Relaxed structures: amorphous Si52Na31Al17 oxide

A learned potential made each cell by melting and quenching, and DFT then relaxed it at 0 K.

A cell of the glass, with its volume free (Al7Na13O59Si21), relaxed in r2SCAN+rVV10:
100
Lattice="11.3702 0 0 0 11.3702 0 0 0 11.3702" pbc="T T T"
Na 10.999 1.372 0.044
O 3.974 9.735 0.061
O 0.352 5 0.44
O 1.384 9.674 0.547
Si 2.784 8.883 0.727
Na 7.527 0.186 0.839
O 4.698 2.391 0.845
Na 4.543 5.817 0.779
O 9.259 9.262 1.048
O 9.146 4.486 1.307
O 6.307 9.46 1.26
Na 0.528 7.225 1.448
Si 10.695 4.508 1.61
O 11.122 2.915 1.967
O 2.335 2.613 2.079
Si 3.955 2.881 2.233
O 3.116 8.421 2.224
O 4.141 4.425 2.615
Si 9.432 9.222 2.678
Si 0.977 2.364 2.906
Na 8.37 3.088 2.946
O 11.172 5.46 2.866
Al 6.474 9.731 2.957
O 6.411 0.08 3.098
O 0.732 0.767 3.068
O 10.537 8.125 3.06
O 9.933 10.711 3.13
O 4.429 1.862 3.407
O 7.997 8.99 3.39
Na 2.095 5.058 3.636
Si 3.694 8.655 3.738
O 5.282 8.765 3.795
Al 10.674 6.676 4.018
Si 10.995 0.105 4.078
Si 5.782 1.211 4.103
O 0.897 3.116 4.349
O 2.939 9.961 4.313
O 6.805 2.401 4.391
Na 5.417 4.224 4.52
O 3.194 7.329 4.539
O 9.434 3.896 4.826
O 10.316 1.248 4.978
O 9.301 6.517 5.048
O 0.718 6.685 5.011
Na 7.044 7.654 5.061
O 0.408 10.43 5.051
Al 10.796 2.896 5.343
O 5.286 0.499 5.483
Si 8.661 5.124 5.536
O 7.056 5.376 5.458
Si 1.92 10.177 5.569
Si 2.013 7.276 5.684
O 1.882 8.742 6.356
O 2.444 0.012 6.482
Na 7.325 2.05 6.62
Al 4.09 0.631 6.723
O 2.496 6.165 6.748
O 5.161 6.247 6.913
O 11.006 3.157 7.069
O 3.836 2.301 7.183
O 8.632 4.824 7.158
Al 6.711 5.388 7.3
O 6.031 3.786 7.718
Si 3.818 6.1 7.721
Na 0.73 1.008 7.822
Na 1.218 4.619 7.918
Al 9.719 3.799 8.115
O 4.741 11.141 8.113
Si 4.566 3.301 8.204
O 6.649 9.236 8.218
O 3.6 4.624 8.391
O 7.284 0.527 8.497
O 7.186 6.572 8.573
O 8.654 2.595 8.712
Si 6.173 10.734 8.694
O 3.59 7.243 8.848
Si 7.023 7.997 9.25
O 10.314 4.751 9.385
O 1.157 6.373 9.42
O 1.737 9.024 9.437
Si 8.056 1.461 9.681
O 4.583 2.561 9.661
Si 2.241 7.505 9.69
O 1.207 0.233 9.993
O 8.358 8.497 10.029
Na 3.546 0.519 10.152
O 10.689 9.714 10.257
Si 0.882 10.095 10.347
O 6.032 10.677 10.34
Al 11.16 5.821 10.384
O 5.848 8.033 10.433
O 9.057 0.711 10.634
O 6.896 2.067 10.721
Na 8.092 4.852 10.738
Si 5.557 2.995 10.937
O 5.881 4.527 11.024
Si 9.663 8.664 10.95
O 10.403 7.243 11.092
Si 5.574 9.414 11.243
O 2.647 7.444 11.314

A cell of the glass, with its volume free (Al7Na13O61Si22), relaxed in r2SCAN+rVV10:
103
Lattice="11.3073 0 0 0 11.3073 0 0 0 11.3073" pbc="T T T"
Na 7.508 7.869 0.04
O 0.216 4.267 0.052
Na 5.629 10.66 0.318
O 3.235 11.026 0.311
Si 3.355 1.321 0.473
Al 1.978 9.849 0.491
O 1.879 1.977 0.596
O 2.736 8.293 0.596
O 7.821 9.922 0.626
O 2.449 5.304 0.664
Si 4.299 8.228 0.994
Si 8.192 0.073 1.146
Si 4.018 5.233 1.142
Si 0.982 4.94 1.32
O 4.685 6.688 1.348
Si 10.365 7.322 1.279
O 8.954 6.608 1.381
O 4.396 1.595 1.645
O 0.23 6.291 1.773
O 9.556 0.202 1.995
O 6.885 0.527 2.046
O 4.864 9.234 2.061
O 1.297 10.231 2.054
O 10.537 8.609 2.228
Na 0.439 1.172 2.367
O 0.987 3.997 2.616
O 3.924 4.517 2.578
Na 6.915 9.458 2.786
Al 5.606 1.313 2.918
Na 3.337 10.644 2.873
Si 0.347 9.42 3.099
Na 9.468 5.513 3.463
O 6.065 2.839 3.555
Al 9.547 0.067 3.752
O 1.229 8.29 3.898
Si 3.714 5.069 4.086
O 3.341 6.649 4.142
O 11.015 10.472 4.099
O 4.836 0.347 4.177
Si 1.059 3.492 4.207
O 9.461 1.654 4.314
O 1.397 1.958 4.277
O 8.291 10.285 4.32
O 5.231 5.033 4.729
Si 6.383 3.808 4.766
O 7.965 4.219 4.762
O 2.478 4.272 4.789
Si 2.532 7.912 4.757
O 3.56 9.126 4.813
O 10.919 3.99 4.858
Al 9.366 3.088 5.182
Al 4.691 10.36 5.318
Na 3.323 1.772 5.411
Na 5.602 7.208 5.565
O 6.187 9.505 5.603
Si 7.641 10.195 5.77
O 5.903 3.08 6.157
O 2.057 7.449 6.285
O 7.574 0.335 6.476
O 3.881 10.977 6.734
O 8.814 2.687 6.826
O 10.813 8.017 6.756
O 8.54 9.306 6.78
O 6.871 6.182 7.03
Si 1.038 8.21 7.274
O 1.504 9.776 7.374
Si 8.043 1.456 7.524
O 3.953 2.299 7.716
Si 5.488 2.874 7.687
Si 9.55 8.5 7.675
Si 2.93 10.432 7.883
Na 8.071 4.453 7.959
O 6.622 1.865 8.284
Si 7.125 7.001 8.338
O 8.741 7.343 8.46
O 6.122 8.314 8.489
O 2.411 0.433 8.728
O 9.006 0.913 8.724
O 5.5 4.126 8.653
Na 11.289 0.114 8.833
O 3.656 9.285 8.785
O 0.976 7.667 8.851
O 10.255 9.324 8.904
Si 3.046 1.922 9.013
O 1.841 2.952 9.309
O 4.185 6.66 9.341
Si 4.729 8.203 9.342
Na 2.048 5.744 9.685
Al 5.341 5.382 9.798
O 6.916 6.178 9.768
O 8.622 3.349 9.868
Si 0.049 8.607 9.895
Si 9.166 1.872 10.094
O 4.028 1.818 10.327
O 10.751 1.708 10.423
O 0.842 9.843 10.496
Al 0.799 2.728 10.733
Na 6.349 2.662 10.79
Na 9.194 5.157 10.925
O 5.139 8.566 10.876
O 10.702 7.622 10.986
O 8.208 1.187 11.225
O 4.897 4.546 11.283

A cell of the glass, with its volume free (Al7Na13O59Si21), relaxed in r2SCAN+rVV10:
100
Lattice="11.1748 0 0 0 11.1748 0 0 0 11.1748" pbc="T T T"
O 5.669 8.25 0.01
O 6.856 3.98 0.108
Si 6.249 9.766 0.091
O 9.324 4.825 0.215
Si 7.813 5.319 0.158
O 0.744 5.69 0.159
O 0.583 10.834 0.244
O 3.835 2.471 0.29
O 1.394 8.233 0.309
O 7.555 1.525 0.427
Si 0.184 7.125 0.611
O 0.149 2.696 0.668
Na 3.609 7.24 0.684
O 7.402 6.188 1.444
O 6.536 10.308 1.589
Na 5.3 3.602 1.704
Na 3.848 0.856 1.75
Al 7.016 0.801 1.947
Si 0.543 2.739 2.238
O 11.166 6.997 2.242
O 4.978 6.205 2.401
O 0.542 4.332 2.538
Na 0.337 10.864 2.511
O 1.927 2.034 2.691
O 5.74 1.636 2.776
Si 6.634 6.255 2.875
O 8.432 0.632 2.975
O 2.366 6.244 3.036
O 10.613 1.931 3.088
Si 0.766 5.832 3.051
Na 8.131 9.238 3.065
O 3.785 4.04 3.318
Si 3.856 5.626 3.428
O 6.81 4.778 3.571
O 7.055 7.475 3.748
Si 9.252 1.64 3.936
Al 2.815 2.785 4.042
O 10.668 9.669 4.146
O 8.583 3.024 4.361
Al 5.484 1.666 4.519
O 0.168 5.801 4.577
O 3.759 1.604 4.858
Si 7.368 4.026 4.936
O 4.299 6.166 4.889
O 1.742 3.645 5.127
O 6.376 0.324 5.156
O 9.74 0.821 5.289
O 6.195 3.001 5.414
Si 9.925 10.355 5.361
Na 0.594 8.104 5.458
O 8.393 9.75 5.478
Si 1.035 4.95 5.693
Na 7.595 7.245 5.895
O 7.882 4.977 6.092
O 2.014 6.197 6.118
O 5.97 9.107 6.141
Si 6.989 10.38 6.072
Si 3.603 6.45 6.303
O 3.697 8.005 6.729
O 10.794 9.987 6.722
Na 2.716 1.342 6.962
O 0.243 4.546 7.03
O 4.243 5.495 7.424
Si 4.984 8.77 7.378
Na 6.858 2.065 7.486
O 7.241 10.917 7.575
Na 10.221 2.286 8.09
O 4.394 10.125 8.063
O 0.922 0.631 8.221
Na 8.452 5.048 8.235
Si 11.031 10.641 8.214
O 8.833 8.54 8.345
O 5.798 7.869 8.391
Si 0.516 5.165 8.544
O 10.68 6.407 8.623
O 2.047 5.64 8.81
Al 8.21 10.095 8.777
Si 3.613 5.209 8.908
O 9.642 11.162 8.862
O 3.651 3.603 9.054
O 3.559 1.098 9.197
O 0.271 9.272 9.206
O 8.341 2.81 9.287
Al 10.072 7.879 9.293
O 0.11 3.879 9.435
Si 3.941 10.718 9.494
O 5.855 2.247 9.615
Al 5.904 7.06 9.909
Si 4.274 2.401 9.965
O 4.437 6.03 10.022
O 7.411 6.168 10.001
O 2.68 9.879 10.031
Na 1.45 1.668 10.265
Si 7.252 2.614 10.434
O 7.544 10.013 10.358
Si 1.194 9.618 10.611
O 5.016 10.727 10.692
O 10.082 7.734 11.034
Na 9.637 0.689 11.09
Al 10.909 4.261 11.107

A cell of the glass, with its volume free (Al7Na13O61Si22), relaxed in r2SCAN+rVV10:
103
Lattice="11.3704 0 0 0 11.3704 0 0 0 11.3704" pbc="T T T"
Si 11.188 4.929 0.01
O 10.648 3.414 0.126
Si 6.425 7.477 0.225
Si 3.913 8.815 0.229
Na 9.907 10.565 0.221
O 6.606 0.562 0.396
Na 4.295 0.445 0.537
O 3.999 4.996 0.506
Si 3.661 3.446 0.898
O 5.207 8.212 1.055
O 10.844 8.919 1.301
O 3.158 9.74 1.34
O 7.342 6.764 1.378
Na 9.791 6.985 1.514
O 0.226 5.279 1.582
O 2.211 3.506 1.715
Na 9.036 2.965 1.791
Si 7.078 0.388 1.964
O 8.619 11.183 2.104
O 4.606 2.95 2.159
O 7.136 4.298 2.25
Na 4.188 6.397 2.388
Si 1.257 4.484 2.556
O 5.941 10.843 2.595
O 7.222 1.807 2.672
Si 7.354 5.808 2.675
Si 11.245 9.163 2.807
Si 2.722 9.691 2.922
Al 6.107 3.072 2.984
O 1.181 10.128 2.981
O 2.117 5.711 3.257
O 8.796 6.005 3.436
O 0.268 7.716 3.508
O 2.872 8.139 3.473
Si 9.387 11.324 3.585
O 10.344 1.238 3.651
Na 2.609 2.007 3.669
O 0.608 3.554 3.675
O 6.141 6.166 3.726
O 10.13 9.895 3.743
O 3.518 10.721 3.826
Si 1.691 7.106 3.997
Al 5.182 11.059 4.139
O 9.315 3.649 4.543
O 5.189 1.371 4.592
Al 10.774 2.691 4.557
O 5.85 3.742 4.736
O 8.269 0.095 4.762
Si 9.106 5.207 4.889
Si 6.143 5.368 5.201
O 6.014 10.095 5.344
O 3.337 3.104 5.517
Si 4.813 2.608 5.556
O 1.664 6.862 5.582
O 7.692 5.38 5.711
O 10.312 5.807 5.732
Si 7.45 10.598 5.881
O 11.307 2.394 6.196
O 5.078 5.944 6.163
O 8.38 9.452 6.436
Na 3.076 5.128 6.452
Al 0.167 6.735 6.527
Na 5.464 8.089 6.594
O 7.17 0.383 7.045
Na 9.236 1.45 7.034
O 11 8.284 6.982
O 5.368 2.327 7.086
Al 9.782 9.362 7.484
Na 1.782 8.92 7.577
Si 0.444 2.49 7.721
Si 5.978 1.068 7.902
O 3.894 8.928 7.914
O 10.37 10.971 7.906
O 1.605 3.607 8.083
O 0.694 6.031 8.066
O 1.14 1.079 8.212
O 4.77 0.073 8.354
O 10.488 2.771 8.64
O 6.345 9.372 8.721
Na 9.642 6.461 8.847
Si 4.755 9.84 8.827
Si 1.645 5.043 8.921
O 8.968 8.647 8.909
Na 3.186 1.998 8.983
O 3.198 5.49 9.023
Si 0.226 11.252 8.989
O 6.636 1.616 9.275
O 0.996 9.934 9.381
Si 7.708 9.341 9.601
O 8.123 10.88 9.971
O 11.023 0.658 10.317
Al 10.271 2.222 10.307
Si 7.5 0.935 10.462
O 1.164 4.875 10.451
Al 3.99 6.074 10.49
O 5.701 6.607 10.461
O 4.397 9.876 10.452
Na 0.669 8.182 10.781
O 8.656 1.919 10.902
O 10.233 6.089 10.896
O 3.084 7.555 11.046
O 7.436 8.594 11.014
O 3.632 2.388 11.098
